Relaxed crystal structures

La2MgGa6 (P-3m1), relaxed in r2SCAN:
{"group": "P-3m1", "cell": {"a": 6.115, "c": 5.886}, "sites": [["La", "2d", "1/3", "2/3", 0.1532], ["Mg", "1a", 0, 0, 0], ["Ga", "6i", 0.1823, 0.8177, 0.6558]]}

LaMg4Ir (Pmma), relaxed in r2SCAN:
{"group": "Pmma", "cell": {"a": 8.454, "b": 4.419, "c": 7.502}, "sites": [["La", "2e", 0.25, 0, 0.4158], ["Mg", "2a", 0, 0, 0], ["Mg", "2f", 0.25, 0.5, 0.0337], ["Mg", "4j", 0.0661, 0.5, 0.7062], ["Ir", "2e", 0.25, 0, 0.7815]]}

LaMg5Pd2 (Immm), relaxed in r2SCAN:
{"group": "Immm", "cell": {"a": 4.235, "b": 8.287, "c": 10.064}, "sites": [["La", "2a", 0, 0, 0], ["Mg", "2d", 0.5, 0, 0.5], ["Mg", "8l", 0, 0.1838, 0.3383], ["Pd", "4j", 0.5, 0, 0.2338]]}

LaMg5Pd2 (Immm), relaxed in MS2:
{"group": "Immm", "cell": {"a": 4.198, "b": 8.297, "c": 10.026}, "sites": [["La", "2a", 0, 0, 0], ["Mg", "2d", 0.5, 0, 0.5], ["Mg", "8l", 0, 0.1844, 0.3389], ["Pd", "4j", 0.5, 0, 0.2324]]}

La3Mg7In4 (C2/m), relaxed in r2SCAN:
{"group": "C2/m", "cell": {"a": 17.772, "b": 4.828, "c": 10.629, "beta": 125.83}, "sites": [["La", "2a", 0, 0, 0], ["La", "4i", 0.2979, 0, 0.2929], ["Mg", "2c", 0, 0, 0.5], ["Mg", "4i", 0.1559, 0, 0.4288], ["Mg", "4i", 0.3316, 0, 0.9817], ["Mg", "4i", 0.4962, 0, 0.6881], ["In", "4i", 0.1289, 0, 0.8455], ["In", "4i", 0.3499, 0, 0.7318]]}

La3Mg2Pd3In (Amm2), relaxed in r2SCAN:
{"group": "Amm2", "cell": {"a": 4.165, "b": 13.459, "c": 7.755}, "sites": [["La", "2a", 0, 0, 0], ["La", "4d", 0, 0.206, 0.3658], ["Mg", "4e", 0.5, 0.1172, 0.6933], ["Pd", "2a", 0, 0, 0.587], ["Pd", "4e", 0.5, 0.1668, 0.0761], ["In", "2b", 0.5, 0, 0.3418]]}

La3Mg2Pd3In (Ama2), relaxed in r2SCAN:
{"group": "Ama2", "cell": {"a": 8.32, "b": 13.453, "c": 7.753}, "sites": [["La", "4a", 0, 0, 0], ["La", "8c", -0.0015, 0.2103, 0.3783], ["Mg", "4b", 0.25, -0.0022, 0.3518], ["Mg", "4b", 0.25, 0.1139, 0.7024], ["In", "4b", 0.25, 0.8795, 0.7055], ["Pd", "4a", 0, 0, 0.5823], ["Pd", "4b", 0.25, 0.1653, 0.0841], ["Pd", "4b", 0.25, 0.8316, 0.0894]]}

La3Mg7In4 (Immm), relaxed in r2SCAN:
{"group": "Immm", "cell": {"a": 4.861, "b": 10.67, "c": 14.34}, "sites": [["La", "2a", 0, 0, 0], ["La", "4i", 0, 0, 0.2907], ["Mg", "2d", 0.5, 0, 0.5], ["Mg", "4h", 0, 0.1853, 0.5], ["Mg", "8l", 0, 0.2805, 0.1478], ["In", "8l", 0, 0.3655, 0.3475]]}

LaMg4Ir (P-62m), relaxed in r2SCAN:
{"group": "P-62m", "cell": {"a": 10.435, "c": 4.38}, "sites": [["La", "3f", 0.5863, 0, 0], ["Mg", "3f", 0.2496, 0, 0], ["Mg", "3g", 0.8405, 0, 0.5], ["Mg", "6k", 0.4862, 0.194, 0.5], ["Ir", "1a", 0, 0, 0], ["Ir", "2c", "1/3", "2/3", 0]]}

LaMg4Ir (P3221), relaxed in r2SCAN:
{"group": "P3_221", "cell": {"a": 10.477, "c": 13.136}, "sites": [["La", "3a", 0.5924, 0, "2/3"], ["La", "6c", 0.5987, 0.0206, 0.0026], ["Mg", "3a", 0.238, 0, "2/3"], ["Mg", "6c", 0.2741, 0.0307, -0.0059], ["Mg", "3b", 0.8442, 0, "1/6"], ["Mg", "6c", 0.836, -0.0076, 0.4919], ["Mg", "6c", 0.4846, 0.1885, 0.1811], ["Mg", "6c", 0.4919, 0.1971, 0.5059], ["Mg", "6c", 0.4863, 0.1955, 0.8134], ["Ir", "3a", -0.0158, 0, "2/3"], ["Ir", "6c", 0.6053, 0.286, -0.002]]}
